Relaxed surfaces of LiNa2Si2B6 (P-3m1)

Miller indices refer to the conventional cell with roughly a = 5.0 Å, c = 13.5 Å. A slab's termination, or an adsorbate's site, needn't be the most stable one. Unless it was free, the lattice is the bulk crystal's, which may come from another functional.

A (0001) slab (12 B, 2 Li, 4 Na and 4 Si atoms), relaxed in r2SCAN:
22
Lattice="4.9534 0 0 -2.4767 4.2898 0 0 0 26.7255" pbc="T T F"
Na 2.477 1.43 7.437
Si 0 2.86 8.954
Li 0 0 9.608
B 2.477 0.413 9.925
B 1.596 1.938 9.925
B 3.357 1.938 9.925
B 1.61 0.93 11.365
B 3.343 0.93 11.365
B 2.477 2.431 11.365
Si 0 0 12.191
Na 0 2.86 12.414
Na 2.477 1.43 14.312
Si 0 0 14.534
B 0 1.859 15.361
B -0.867 3.36 15.361
B 0.867 3.36 15.361
B -0.88 2.352 16.8
B 0.88 2.352 16.8
B 0 3.877 16.8
Li 0 0 17.118
Si 2.477 1.43 17.772
Na 0 2.86 19.289

A (10-10) slab (36 B, 6 Li, 12 Na and 12 Si atoms), relaxed in r2SCAN:
66
Lattice="4.9534 0 0 0 13.5416 0 0 0 27.6894" pbc="T T F"
Li 0 2.379 7.445
Si 0 13.383 7.896
B 2.477 2.435 7.976
Na 2.477 11.812 8.065
B 1.571 1.096 8.464
B 3.382 1.096 8.464
Na 2.477 5.748 8.816
Si 2.477 8.999 9.139
B 1.525 2.928 9.242
B 3.429 2.928 9.242
B 0 11.729 9.296
B 0.881 10.18 9.705
B 4.072 10.18 9.705
B 2.477 1.635 9.839
Si 0 4.056 10.054
Na 0 7.629 10.181
Na 0 0.693 10.516
B 0.866 11.574 10.787
B 4.088 11.574 10.787
B 0 10.145 11.259
Li 2.477 3.648 11.723
Li 2.477 9.779 11.693
Si 2.477 12.343 11.703
Si 2.477 1.112 11.798
B 0 3.39 12.056
B 0.868 1.994 12.65
B 4.085 1.994 12.65
Si 0 9.122 13.114
Na 0 12.515 13.11
Na 0 5.966 13.185
B 0.878 3.467 13.61
B 4.075 3.467 13.61
B 2.477 11.51 13.556
B 0 2.031 14.134
B 1.598 10.074 14.08
B 3.355 10.074 14.08
Na 2.477 7.576 14.505
Na 2.477 1.027 14.58
Si 2.477 4.42 14.575
B 1.608 11.547 15.04
B 3.345 11.547 15.04
B 2.477 10.152 15.634
Si 0 12.43 15.891
Si 0 1.198 15.987
Li 0 3.763 15.997
Li 0 9.893 15.966
B 2.477 3.397 16.43
B 1.611 1.968 16.902
B 3.342 1.968 16.902
Na 2.477 12.848 17.174
Na 2.477 5.913 17.508
Si 2.477 9.486 17.635
B 0 11.907 17.85
B 1.596 3.362 17.984
B 3.358 3.362 17.984
B 2.477 1.813 18.394
B 0.952 10.613 18.448
B 4.001 10.613 18.448
Si 0 4.543 18.55
Na 0 7.793 18.873
B 0.906 12.446 19.225
B 4.048 12.446 19.225
Na 0 1.73 19.625
B 0 11.107 19.713
Si 2.477 0.158 19.793
Li 2.477 11.163 20.245

A (02-21) slab (60 B, 10 Li, 20 Na and 20 Si atoms), relaxed in r2SCAN with the first 44 atoms held:
110
Lattice="4.9534 0 0 -2.4767 27.4209 0 0 0 26.5865" pbc="T T F"
B -0.88 17.747 11.491
B 0.88 17.747 11.491
Li 2.477 4.377 11.647
B -1.61 25.971 11.629
B 1.61 25.971 11.629
Na 0 13.334 11.676
Na 2.477 21.989 11.753
Si 2.477 1.829 12.051
B 0 4.133 12.105
Si 0 9.912 12.218
B 0 16.401 12.203
Si 2.477 18.851 12.25
B 2.477 12.362 12.265
B 2.477 24.63 12.363
Si 0 26.935 12.417
Na 0 6.774 12.715
B 0.866 2.792 12.839
B 4.087 2.792 12.839
Na 2.477 15.429 12.792
Li 0 24.386 12.821
B 1.597 11.016 12.977
B 3.357 11.016 12.977
B 0.88 4.372 13.61
B 4.073 4.372 13.61
B 1.61 12.597 13.747
B 3.343 12.597 13.747
Li 0 18.423 13.765
Na 2.477 27.38 13.795
Na 2.477 8.614 13.871
Si 0 15.875 14.169
B 2.477 18.179 14.223
B 0 3.026 14.322
Si 2.477 23.958 14.336
Si 2.477 5.476 14.368
B 0 26.408 14.383
B 2.477 11.255 14.482
Si 0 13.56 14.536
Na 2.477 20.82 14.834
Na 2.477 2.054 14.91
Li 0 11.011 14.939
B 1.61 16.838 14.958
B 3.343 16.838 14.958
B -0.88 25.062 15.095
B 0.88 25.062 15.095
Li 0 2.356 7.587
B 2.477 2.519 8.117
B 0 11.24 8.271
Na 2.477 5.708 8.372
Si 2.476 8.796 8.436
Si 2.477 27.338 8.482
B 1.57 1.254 8.809
B 3.383 1.254 8.809
B 0.963 10.048 8.86
B 3.99 10.049 8.86
Na 0 25.854 8.954
B 1.516 3.17 9.319
B 3.437 3.17 9.319
B -0.888 11.792 9.534
B 0.887 11.792 9.534
Na 0 7.658 9.677
Li 2.477 17.728 9.658
Si 0 4.409 9.981
Si 2.477 15.143 10.006
B 0 17.539 10.008
B 2.477 1.976 10.071
B 2.477 25.903 10.136
B 0 10.456 10.238
Si 2.476 12.811 10.208
Na 0 20.152 10.258
Si 0 23.216 10.386
B -0.863 16.161 10.669
B 0.864 16.161 10.67
Li 2.476 10.239 10.78
B -1.596 24.435 10.784
B 1.596 24.435 10.784
Na 0 1.147 10.938
Na 2.477 14.238 15.651
Li 0 5.039 15.847
B -1.596 18.374 15.802
B 1.596 18.374 15.802
B -0.868 26.647 15.908
B 0.868 26.647 15.908
Si 0 19.594 16.203
Si 0 2.513 16.326
B 2.477 4.845 16.336
Na 0 22.659 16.259
B 2.477 16.9 16.448
B 0 13.39 16.512
Si 2.477 10.955 16.603
B 0 25.276 16.568
Si 0 0.204 16.729
Li 2.477 25.092 16.912
Na 2.477 7.554 16.953
B 1.605 3.519 17.053
B 3.349 3.519 17.053
B -0.958 12.195 17.266
B 0.958 12.195 17.266
Na 0 16.95 17.633
B 1.578 5.149 17.809
B 3.376 5.149 17.809
B -0.906 14.118 17.774
B 0.906 14.118 17.774
Si 2.477 15.459 18.109
Na 2.477 0.891 18.216
Si 0 6.406 18.157
Na 0 9.556 18.151
B 2.477 3.807 18.523
B 0 12.853 18.464
Li 2.476 13.014 18.991
Na 0 3.589 19.457

A (02-21) slab (60 B, 10 Li, 20 Na and 20 Si atoms), relaxed in r2SCAN with the first 44 atoms held:
110
Lattice="4.9534 0 0 -2.4767 27.4209 0 0 0 26.5865" pbc="T T F"
B -0.88 17.747 11.491
B 0.88 17.747 11.491
Li 2.477 4.377 11.647
B -1.61 25.971 11.629
B 1.61 25.971 11.629
Na 0 13.334 11.676
Na 2.477 21.989 11.753
Si 2.477 1.829 12.051
B 0 4.133 12.105
Si 0 9.912 12.218
B 0 16.401 12.203
Si 2.477 18.851 12.25
B 2.477 12.362 12.265
B 2.477 24.63 12.363
Si 0 26.935 12.417
Na 0 6.774 12.715
B 0.866 2.792 12.839
B 4.087 2.792 12.839
Na 2.477 15.429 12.792
Li 0 24.386 12.821
B 1.597 11.016 12.977
B 3.357 11.016 12.977
B 0.88 4.372 13.61
B 4.073 4.372 13.61
B 1.61 12.597 13.747
B 3.343 12.597 13.747
Li 0 18.423 13.765
Na 2.477 27.38 13.795
Na 2.477 8.614 13.871
Si 0 15.875 14.169
B 2.477 18.179 14.223
B 0 3.026 14.322
Si 2.477 23.958 14.336
Si 2.477 5.476 14.368
B 0 26.408 14.383
B 2.477 11.255 14.482
Si 0 13.56 14.536
Na 2.477 20.82 14.834
Na 2.477 2.054 14.91
Li 0 11.011 14.939
B 1.61 16.838 14.958
B 3.343 16.838 14.958
B -0.88 25.062 15.095
B 0.88 25.062 15.095
Li -0.001 2.363 7.591
B 2.477 2.527 8.12
Na 0 15.651 8.151
B 0 11.279 8.279
Na 2.476 5.73 8.382
Si 2.477 8.827 8.427
Si 2.476 27.344 8.477
B 1.57 1.264 8.81
B 3.382 1.263 8.811
B 0.96 10.075 8.853
B 3.994 10.075 8.853
Na -0.001 25.876 8.978
B 1.515 3.18 9.318
B 3.436 3.181 9.319
B -0.897 11.816 9.544
B 0.898 11.816 9.544
Na 0 7.691 9.673
Li 2.477 17.718 9.693
Si 2.477 15.178 9.827
Si -0.001 4.418 9.983
B 0 17.541 10.008
B 2.476 1.988 10.072
B 2.477 25.903 10.135
B 0 10.475 10.234
Si 2.477 12.855 10.241
Na 0 20.14 10.304
Si 0 23.219 10.375
B -0.872 16.162 10.692
B 0.872 16.162 10.692
Li 2.477 10.298 10.769
B -1.596 24.437 10.781
B 1.596 24.438 10.781
Na 0 1.144 10.939
Na 2.477 14.245 15.648
Li 0 5.091 15.818
B -1.596 18.372 15.806
B 1.596 18.372 15.806
B -0.872 26.647 15.894
B 0.872 26.647 15.894
Si 0 19.591 16.211
Si 0 2.533 16.346
Na 0 22.669 16.283
B 2.476 4.913 16.352
B 0 13.4 16.514
B 2.477 16.907 16.451
Si 2.477 10.97 16.604
B 0 25.269 16.578
Si 0 0.211 16.76
Na 2.477 7.697 16.914
Li 2.477 25.091 16.894
B 1.579 3.572 17.042
B 3.374 3.572 17.042
B -0.959 12.207 17.268
B 0.961 12.208 17.268
Na 0.001 16.933 17.608
B 1.517 5.313 17.734
B 3.436 5.313 17.734
B -0.906 14.125 17.776
B 0.907 14.125 17.776
Si 2.477 15.465 18.109
Si 0 6.562 18.159
Na 0.001 9.658 18.204
B 2.476 4.109 18.307
Na 0 27.158 18.435
B 0 12.861 18.467
Li 2.477 13.025 18.995

A (20-21) slab (60 B, 10 Li, 20 Na and 20 Si atoms), relaxed in r2SCAN with the first 48 atoms held:
110
Lattice="4.9534 0 0 2.4767 27.4209 0 0 0 27.1643" pbc="T T F"
Na 4.953 7.048 11.239
Si 4.953 25.592 11.28
Si 2.477 0.486 11.647
Na 2.477 19.031 11.689
B 1.597 16.469 11.797
B 3.357 16.469 11.797
Li 2.477 3.035 12.051
B 2.477 14.97 12.058
Si 2.477 22.169 12.186
Na 4.953 13.863 12.318
B 4.953 2.662 12.411
B 4.087 10.874 12.351
B 5.82 10.874 12.351
B 4.953 9.371 12.635
B 0.866 1.159 12.695
B 4.087 1.159 12.695
Na 2.477 25.59 12.728
Si 4.953 17.285 12.86
Li 2.477 8.998 12.995
B 4.953 24.484 12.987
B 4.073 22.984 13.248
B 5.833 22.984 13.248
Si 2.477 11.546 13.399
Na 4.953 20.423 13.357
Na 4.953 4.985 13.807
Si 2.477 13.861 13.765
B 0.88 2.423 13.916
B 4.073 2.423 13.916
B 4.953 0.924 14.177
Li 2.477 16.41 14.169
Si 4.953 8.123 14.304
Na 4.953 27.238 14.437
B 4.953 16.037 14.529
B 4.087 24.249 14.469
B 5.82 24.249 14.469
Na 4.953 11.544 14.846
B 4.087 14.533 14.813
B 5.82 14.533 14.813
B 4.953 22.746 14.754
Si 2.477 3.239 14.978
B 2.477 10.438 15.106
Li 2.477 22.373 15.114
B 1.597 8.938 15.367
B 3.357 8.938 15.367
Na 2.477 6.377 15.476
Si 2.477 24.921 15.517
Na 4.953 18.36 15.926
Si 2.477 27.236 15.884
Li 4.953 2.476 7.632
Na 4.954 25.743 7.606
Si 2.477 27.292 7.673
B 2.477 2.441 8.172
Si 4.954 22.808 8.197
B 1.565 1.037 8.412
B 3.388 1.037 8.412
Na 2.477 21.27 8.476
B 2.477 25.436 8.827
B 3.361 23.852 8.937
B 6.546 23.852 8.937
B 1.525 2.706 9.512
B 3.428 2.706 9.512
Na 2.477 5.518 9.489
Si 4.953 14.003 9.651
B 2.477 1.323 9.843
Li 4.953 16.73 10.026
Na 2.477 12.08 10.085
Si 2.477 8.594 10.342
B 2.477 16.55 10.3
B 3.337 24.998 10.269
B 6.57 24.998 10.269
Na 4.953 0.264 10.384
Si 4.953 3.66 10.527
B 2.477 23.479 10.452
B 1.585 15.074 10.57
B 3.369 15.073 10.57
B 4.954 11.199 10.921
Li 4.954 23.052 10.884
B 0.884 9.639 11.079
B 4.07 9.639 11.079
B 4.07 15.769 16.085
B 5.837 15.768 16.085
B 4.953 14.208 16.243
Li 4.953 2.355 16.28
B 1.585 10.334 16.594
B 3.369 10.334 16.594
Si 4.953 21.748 16.637
B 2.477 1.928 16.713
Si 2.477 16.813 16.822
Na 4.953 25.143 16.78
B 1.617 0.409 16.896
B 3.337 0.409 16.895
B 2.477 8.857 16.864
Li 4.954 8.677 17.138
Na 2.477 13.327 17.08
B 2.477 24.084 17.322
Si 4.953 11.405 17.514
Na 2.477 19.889 17.675
B 3.428 22.702 17.652
B 6.479 22.702 17.652
B 1.593 1.556 18.227
B 3.361 1.555 18.227
B 4.953 27.392 18.337
Na 2.477 4.137 18.689
B 3.388 24.371 18.752
B 6.519 24.371 18.752
Si 4.953 2.599 18.968
B 2.477 22.967 18.992
Li 4.953 22.932 19.533
Si 4.953 25.536 19.491
Na 2.477 27.085 19.558

A (01-11) slab (36 B, 6 Li, 12 Na and 12 Si atoms), relaxed in r2SCAN:
66
Lattice="4.9534 0 0 -2.4767 14.2049 0 0 0 26.4248" pbc="T T F"
Na 2.477 1.362 6.885
B 0 11.266 7.703
Si 2.477 8.925 8.098
Li 0 3.581 8.159
Na 2.477 5.978 8.312
B -0.974 10.183 8.444
B 0.974 10.183 8.444
B 2.477 3.455 8.495
Si 0 1.096 8.613
B -0.882 11.992 8.887
B 0.882 11.992 8.887
B 1.604 2.185 9.347
B 3.35 2.185 9.347
Si 2.477 13.093 9.414
Na 0 7.987 9.739
B 0 10.729 9.762
B 1.595 3.854 9.943
B 3.359 3.854 9.943
Li 2.477 10.693 10.342
Si 0 5.022 10.558
Na 0 13.916 10.648
B 2.477 2.619 10.813
Na 0 1.763 11.494
B 2.477 12.876 11.471
Si 0 10.461 11.842
Li 2.477 4.841 12.038
B -1.593 11.664 12.392
B 1.593 11.664 12.392
B 0 4.688 12.594
Si 2.477 2.404 12.867
Na 0 7.389 12.855
B -1.611 13.338 12.912
B 1.611 13.338 12.912
B 0.865 3.458 13.512
B 4.088 3.458 13.512
Si 2.477 0.187 13.558
Na 2.477 9.407 13.569
B 2.477 12.108 13.83
B -0.884 5.132 14.033
B 0.884 5.132 14.033
Li 0 11.955 14.387
Si 2.477 6.335 14.583
Na 0 0.828 14.931
B 0 3.92 14.954
B 0 14.177 15.612
Na 2.477 2.88 15.777
Si 2.477 11.774 15.867
Li 0 6.103 16.083
B -0.882 12.941 16.482
B 0.882 12.941 16.482
B 2.477 6.066 16.663
Na 2.477 8.809 16.686
Si 0 3.703 17.011
B 1.604 0.406 17.077
B 3.35 0.406 17.077
B 1.594 4.804 17.538
B 3.359 4.804 17.538
Si 0 1.495 17.812
B 0 13.341 17.93
B 1.503 6.613 17.981
B 3.451 6.613 17.981
Na 0 10.818 18.112
Si 0 7.87 18.327
Li 2.477 13.215 18.266
B 2.477 5.53 18.722
Na 2.477 1.229 19.539

A (10-11) slab (36 B, 6 Li, 12 Na and 12 Si atoms), relaxed in r2SCAN with the first 26 atoms held:
66
Lattice="4.9534 0 0 2.4767 14.2049 0 0 0 27.0267" pbc="T T F"
Si 2.477 10.497 11.115
Si 2.477 2.046 11.438
Si 4.953 6.976 11.5
Si 2.477 12.731 11.823
Na 2.477 5.075 12.397
Na 4.953 10.279 12.546
Li 4.953 0.986 12.602
B 2.477 9.146 12.637
B 1.597 7.624 12.672
B 3.357 7.624 12.672
B 2.477 0.563 12.902
B 4.087 13.239 12.959
B 5.82 13.239 12.959
B 2.477 7.164 14.125
B 1.61 8.693 14.068
B 3.343 8.693 14.068
B 1.597 0.103 14.355
B 3.357 0.103 14.355
Li 4.953 6.741 14.425
B 4.953 12.786 14.389
Na 2.477 11.653 14.481
Na 2.477 2.652 14.629
Si 4.953 9.201 15.204
Si 4.953 0.751 15.527
Si 2.477 5.681 15.589
Si 4.953 11.436 15.912
Si 2.477 8.418 7.668
Na 4.953 6.812 7.765
Na 2.477 11.57 7.758
Si 4.953 13.088 7.958
Li 2.477 1.65 8.41
B 4.087 9.34 8.466
B 5.82 9.34 8.466
B 4.953 1.488 8.726
B 4.953 10.946 8.713
B 3.363 14.181 8.836
B 6.544 14.181 8.836
B 4.954 8.643 9.898
B 4.092 10.177 10.01
B 5.815 10.177 10.01
B 0.9 1.244 10.2
B 4.054 1.244 10.2
Na 4.954 3.837 10.337
B 2.477 13.983 10.302
Li 2.477 8.03 10.429
Na 4.954 12.966 10.594
Na 2.477 8.966 16.432
Li 4.954 13.902 16.597
Na 4.953 3.89 16.69
B 4.953 7.95 16.724
B 4.054 6.483 16.827
B 5.853 6.483 16.827
B 3.338 11.755 17.017
B 6.569 11.755 17.017
B 2.476 13.289 17.129
B 4.067 7.752 18.191
B 5.84 7.751 18.191
B 4.953 6.24 18.3
B 2.477 10.987 18.314
Li 2.477 6.077 18.617
B 3.343 12.593 18.561
B 6.563 12.592 18.561
Si 2.477 8.844 19.069
Na 4.954 0.916 19.262
Na 4.953 10.362 19.269
Si 4.953 13.514 19.358

A (02-23) slab (72 B, 12 Li, 24 Na and 24 Si atoms), relaxed in r2SCAN:
132
Lattice="4.9534 0 0 -2.4767 29.9854 0 0 0 27.9027" pbc="T T F"
Na 0.002 2.896 6.697
Li 2.478 5.32 7.674
B 0.001 5.216 8.031
Na 0.001 7.897 8.1
B 2.478 28.732 8.092
Si 2.478 2.859 8.425
Na -0.002 18.818 8.642
Si 0.002 26.465 8.795
B 0.874 4.03 9.01
B 4.082 4.03 9.01
B -1.5 27.758 8.97
B 1.504 27.758 8.97
B -1.593 29.608 9.17
B 1.596 29.608 9.17
B 0.888 5.749 9.422
B 4.068 5.749 9.422
Na 0.002 23.583 9.422
Si 2.478 0.787 9.543
Li 2.475 21.184 9.584
Si 2.478 6.995 9.86
B -0.001 21.112 9.946
B -0.001 14.673 10.041
B 2.478 28.473 10.204
B 0.001 4.626 10.421
Si 2.475 18.79 10.385
Na 2.478 25.763 10.554
Na 0.001 1.752 10.664
Si 2.476 12.404 10.808
Li 0.002 28.516 10.784
B -0.976 13.704 10.927
B 0.973 13.704 10.927
B -0.875 19.971 10.964
B 0.872 19.971 10.964
B -0.883 15.553 11.117
B 0.88 15.553 11.117
Na 2.478 3.898 11.198
B -0.884 21.707 11.325
B 0.882 21.707 11.326
Li 0.002 6.975 11.405
Na 2.476 9.526 11.474
Si 2.476 16.714 11.486
B 2.478 0.839 11.616
Si 2.475 22.947 11.779
B 2.478 6.912 11.916
B -0.001 14.42 12.159
Si 2.478 28.477 12.302
Na -0.001 11.667 12.433
B -0.002 20.601 12.355
Si 0.001 4.691 12.491
Na -0.001 17.698 12.595
B -0.882 29.74 12.688
B 0.885 29.74 12.688
Li 2.476 14.449 12.772
B 1.613 1.48 12.986
B 3.343 1.48 12.986
B 1.612 5.826 12.992
B 3.344 5.826 12.993
Na 2.475 19.855 13.143
B 1.598 7.56 13.273
B 3.359 7.559 13.273
Li -0.001 22.974 13.277
Si 0.001 2.604 13.487
B 2.475 16.797 13.549
Si 0.001 8.815 13.648
Na 2.477 25.59 13.726
B 2.475 22.893 13.845
B 2.478 0.385 14.058
Na 0 27.673 14.176
Si -0.001 14.463 14.255
B 2.478 6.481 14.354
Si -0.001 20.673 14.416
Li 0.001 0.304 14.626
B 1.595 15.718 14.63
B 3.356 15.718 14.63
Na 2.478 3.423 14.76
B 1.609 17.452 14.91
B 3.341 17.452 14.91
B -1.613 21.798 14.916
B 1.61 21.798 14.916
Li 2.478 8.829 15.131
B -1.594 23.523 15.214
B 1.592 23.523 15.214
Na 0.001 5.58 15.308
Si -0.001 18.587 15.411
B 0.002 2.677 15.548
Na 0.001 11.61 15.47
Si -0.001 24.786 15.601
B 0.001 8.858 15.744
B 2.475 16.365 15.987
Si 2.478 0.331 16.123
B 2.475 22.438 16.287
Si 2.478 6.564 16.417
Na 2.477 13.752 16.429
Li -0.002 16.302 16.498
B 0.884 1.571 16.577
B 4.072 1.571 16.577
Na 2.475 19.38 16.704
B 0.883 7.725 16.785
B 4.073 7.725 16.786
B 0.875 3.307 16.939
B 4.081 3.307 16.938
B 0.976 9.574 16.976
B 3.98 9.574 16.976
Si 2.478 10.873 17.094
Li 2.475 24.748 17.119
Na -0.001 21.526 17.239
Na -0.001 27.5 17.348
Si 2.478 4.488 17.518
B -0.001 18.652 17.481
B -0.002 24.79 17.699
B 0.001 8.604 17.861
B 0.001 2.166 17.956
Si 2.475 16.283 18.042
Li 2.478 2.094 18.318
Si 2.475 22.491 18.36
B -0.888 17.529 18.48
B 0.886 17.529 18.48
Na 2.475 29.68 18.481
B -0.884 23.655 18.733
B 0.881 23.655 18.733
B -0.874 19.247 18.893
B 0.872 19.247 18.893
B -0.976 25.505 18.933
B 0.973 25.505 18.933
Si 2.475 26.798 19.108
Na 0.002 4.46 19.26
Si 2.475 20.418 19.478
Na -0.001 15.381 19.803
B -0.002 24.531 19.811
B -0.001 18.062 19.872
Li 2.475 17.957 20.229
Na -0.002 20.382 21.205

A (01-12) slab (36 B, 6 Li, 12 Na and 12 Si atoms), relaxed in r2SCAN:
66
Lattice="4.9534 0 0 0 16.0308 0 0 0 26.0838" pbc="T T F"
Na 2.477 0.8 6.89
Li 0 3.32 7.571
Na 2.477 5.93 7.694
B 2.477 3.259 7.938
Si 0 0.961 8.606
B 2.477 12.862 8.771
B 1.604 2.195 9.049
B 3.35 2.195 9.049
B 1.589 3.95 9.257
B 3.364 3.95 9.257
Si 0 5.24 9.548
B 1.594 13.861 9.736
B 3.359 13.861 9.736
Si 0 10.698 9.811
B 1.502 12.002 9.764
B 3.451 12.002 9.764
Si 0 15.063 9.962
B 2.477 2.952 10.379
Na 0 7.939 10.859
B 2.477 12.859 10.903
Na 2.477 0.113 10.968
Li 2.477 5.407 11.08
Na 0 2.318 11.24
Na 2.477 10.175 11.527
Li 0 12.962 11.505
B 0 5.401 11.6
B 0 15.376 12.01
Si 2.477 3.267 12.423
B 0.866 4.446 12.792
B 4.087 4.446 12.792
B 0.88 6.199 12.875
B 4.073 6.199 12.875
Si 2.477 13.135 12.981
Si 2.477 7.487 13.103
B 0.88 14.424 13.209
B 4.073 14.424 13.209
B 0.866 0.146 13.291
B 4.087 0.146 13.291
Si 2.477 1.325 13.661
B 0 5.247 14.074
B 0 15.222 14.484
Li 0 7.661 14.579
Na 2.477 10.447 14.557
Na 0 2.274 14.844
Li 2.477 15.216 15.004
Na 2.477 4.478 15.115
B 2.477 7.764 15.181
Na 0 12.683 15.225
B 2.477 1.64 15.704
Si 0 5.56 16.121
B 1.594 6.761 16.348
B 3.359 6.761 16.348
B 1.502 8.621 16.32
B 3.451 8.621 16.32
Si 0 9.925 16.273
Si 0 15.383 16.536
B 1.589 0.641 16.827
B 3.364 0.641 16.827
B 1.604 2.397 17.035
B 3.35 2.397 17.035
B 2.477 7.761 17.312
Si 0 3.631 17.478
B 2.477 1.332 18.146
Na 2.477 14.693 18.39
Li 0 1.272 18.513
Na 2.477 3.792 19.194

A (10-12) slab (36 B, 6 Li, 12 Na and 12 Si atoms), relaxed in r2SCAN with the first 28 atoms held:
66
Lattice="4.9534 0 0 0 16.0308 0 0 0 27.9975" pbc="T T F"
B 2.477 11.828 11.686
B 1.597 13.308 12.041
B 3.357 13.308 12.041
B 1.597 4.979 12.332
B 3.357 4.979 12.332
B 2.477 6.459 12.687
Si 2.477 10.133 12.814
Na 0 7.578 12.888
Na 2.477 15.702 12.957
Si 0 13.635 13.34
B 2.477 4.163 13.62
Li 0 3.678 13.802
B 1.61 5.656 13.955
B 3.343 5.656 13.955
B 0.866 10.335 14.043
B 4.087 10.335 14.043
Li 2.477 12.313 14.195
B 0 11.827 14.378
Si 2.477 2.355 14.657
Na 0 0.288 15.041
Na 2.477 8.413 15.11
Si 0 5.857 15.183
B 0 9.532 15.31
B 0.88 11.012 15.665
B 4.073 11.012 15.665
B 0.88 2.683 15.956
B 4.073 2.683 15.956
B 0 4.163 16.311
Na 0 5.358 7.767
Si 2.477 7.14 7.821
B 0.857 7.884 8.75
B 4.096 7.884 8.75
Na 2.477 10.206 8.716
Si 0 11.668 9.24
B 0 9.374 9.431
B 0 6.851 9.968
Li 2.477 6.019 10.329
B 1.593 12.492 10.368
B 3.361 12.492 10.368
Li 0 14.24 10.446
B 0.866 8.287 10.469
B 4.087 8.287 10.469
B 2.477 13.986 10.68
Si 0 4.866 10.939
Na 2.477 2.798 10.971
Si 2.477 8.212 11.637
Na 0 10.836 11.736
Na 2.477 5.154 16.262
Si 0 7.778 16.36
Na 0 13.192 17.026
Si 2.477 11.124 17.058
B 0 2.005 17.318
B 1.61 7.703 17.528
B 3.343 7.703 17.528
Li 2.477 1.75 17.551
B 0.884 3.498 17.63
B 4.069 3.498 17.63
Li 0 9.972 17.669
B 2.477 9.139 18.03
B 2.477 6.616 18.566
Si 2.477 4.323 18.758
B 1.62 8.107 19.248
B 3.334 8.107 19.248
Na 0 5.785 19.281
Si 0 8.85 20.177
Na 2.477 10.632 20.231

A (10-12) slab (60 B, 10 Li, 20 Na and 20 Si atoms), relaxed in r2SCAN with the first 28 atoms held:
110
Lattice="4.9534 0 0 0 16.0308 0 0 0 35.2449" pbc="T T F"
B 0 9.532 15.31
B 0.88 11.012 15.665
B 4.073 11.012 15.665
B 0.88 2.683 15.956
B 4.073 2.683 15.956
B 0 4.163 16.311
Si 0 7.837 16.438
Na 2.477 5.282 16.512
Na 0 13.406 16.581
Si 2.477 11.339 16.964
B 0 1.867 17.244
Li 2.477 1.382 17.426
B 0.866 3.36 17.579
B 4.087 3.36 17.579
B 1.61 8.039 17.666
B 3.343 8.039 17.666
Li 0 10.017 17.819
B 2.477 9.532 18.001
Si 0 0.059 18.281
Na 0 6.117 18.733
Na 2.477 14.023 18.664
Si 2.477 3.561 18.807
B 2.477 7.236 18.934
B 1.597 8.716 19.289
B 3.357 8.716 19.289
B 1.597 0.387 19.58
B 3.357 0.387 19.58
B 2.477 1.867 19.935
Na 0 5.265 7.718
Si 2.477 7.001 7.739
Na 2.477 10 8.544
B 0.872 7.738 8.733
B 4.081 7.738 8.733
Si 0 11.377 9.146
B 0 9.229 9.324
B 0 6.76 9.95
B 1.605 12.187 10.208
B 3.348 12.187 10.208
Li 0 13.951 10.184
Li 2.477 6.101 10.273
B 0.864 8.207 10.435
B 4.089 8.207 10.435
B 2.477 13.708 10.448
Si 0 4.856 10.918
Na 2.477 2.861 10.96
Si 2.477 8.219 11.62
B 2.477 11.608 11.603
Na 0 10.644 11.7
B 1.585 13.073 11.801
B 3.368 13.073 11.801
B 1.59 5.041 12.278
B 3.363 5.041 12.278
Na 2.477 15.526 12.61
B 2.477 6.493 12.687
Na 0 7.583 12.903
Si 2.477 10.08 12.9
Si 0 13.512 13.105
B 2.477 4.158 13.536
Li 0 3.673 13.766
B 1.612 5.652 13.93
B 3.341 5.652 13.93
B 0.872 10.318 14.075
B 4.081 10.318 14.075
Li 2.477 12.31 14.087
B 0 11.81 14.345
Si 2.477 2.361 14.623
Na 0 0.304 14.891
Na 2.477 8.354 15.112
Si 0 5.848 15.17
Na 0 3.045 20.133
Si 2.477 5.551 20.075
Na 2.477 11.095 20.354
Si 0 9.038 20.622
B 2.477 15.619 20.9
B 1.604 1.081 21.17
B 3.349 1.081 21.17
Li 0 15.119 21.158
B 0.864 5.747 21.315
B 4.089 5.747 21.315
Li 2.477 7.726 21.479
B 0 7.24 21.709
Si 2.477 13.917 22.14
Si 0 1.318 22.345
Na 2.477 3.815 22.342
B 0 4.905 22.558
Na 0 11.903 22.635
B 0.887 6.358 22.967
B 4.067 6.358 22.967
B 0.891 14.357 23.444
B 4.062 14.357 23.444
Na 2.477 0.754 23.545
Si 0 3.18 23.625
B 0 15.821 23.642
Si 2.477 6.543 24.327
Na 0 8.538 24.285
B 1.613 3.192 24.81
B 3.341 3.192 24.81
B 0 13.722 24.797
Li 0 5.297 24.972
B 0.871 15.243 25.037
B 4.082 15.243 25.037
Li 2.477 13.479 25.061
B 2.477 4.638 25.295
B 2.477 2.169 25.921
Si 2.477 0.022 26.099
B 1.604 3.661 26.512
B 3.349 3.661 26.512
Na 0 1.398 26.701
Si 0 4.397 27.506
Na 2.477 6.133 27.527
